Relaxed surfaces of BiBa3C4O12Cs4SeF3 (Pm)

Miller indices refer to the conventional cell with roughly a = 5.5 Å, b = 5.4 Å, c = 19.0 Å, beta = 90.0°. A slab's termination, or an adsorbate's site, needn't be the most stable one. Unless it was free, the lattice is the bulk crystal's, which may come from another functional.

A (010) slab (6 Ba, 2 Bi, 8 C, 8 Cs, 6 F, 24 O and 2 Se atoms), relaxed in r2SCAN+rVV10 with the first 28 atoms held:
56
Lattice="5.4895 0 0 -0.2543 18.9276 0 0 0 24.391" pbc="T T F"
Cs 2.497 1.796 10.86
F 2.61 4.877 10.86
Cs 5.361 6.294 10.86
F -0.122 9.435 10.86
Cs 2.627 11.003 10.86
F 2.658 14.051 10.86
Cs -0.073 15.464 10.86
Se 4.937 18.744 10.86
O 4.286 2.33 13.531
O 1.022 2.407 13.531
C 5.384 3.018 13.531
O 5.335 4.309 13.531
Ba 2.62 4.677 13.531
O 1.506 7.187 13.531
O 3.744 7.19 13.531
C 2.625 7.834 13.531
O 2.623 9.125 13.531
Ba -0.121 9.435 13.531
O 0.998 11.965 13.531
O 4.246 11.966 13.531
C -0.123 12.606 13.531
O -0.121 13.899 13.531
Ba 2.624 14.234 13.531
O 1.437 16.822 13.531
O 3.681 16.79 13.531
C 2.551 17.442 13.531
O 2.612 18.735 13.531
Bi 4.977 18.922 13.531
Bi 4.85 18.873 8.249
O 4.254 2.221 8.324
O 0.988 2.303 8.291
O 1.486 7.119 8.342
C -0.165 12.575 8.344
O -0.164 13.863 8.253
Ba 2.579 14.174 8.325
O 3.598 16.742 8.29
C 2.469 17.394 8.318
O 2.544 18.69 8.277
C 5.358 2.91 8.383
Ba 2.588 4.612 8.357
O 3.723 7.121 8.355
C 2.605 7.764 8.394
Ba 5.349 9.393 8.364
O 0.954 11.936 8.419
O 4.207 11.931 8.357
O 1.357 16.788 8.371
O 5.296 4.188 8.529
O 2.603 9.051 8.476
F 2.609 4.997 15.995
F -0.123 9.433 16.023
Cs 2.627 10.981 16.031
F 2.649 13.954 16.001
Cs 5.361 6.347 16.053
Cs -0.095 15.432 16.149
Cs 2.573 1.946 16.19
Se 5.054 18.846 16.178
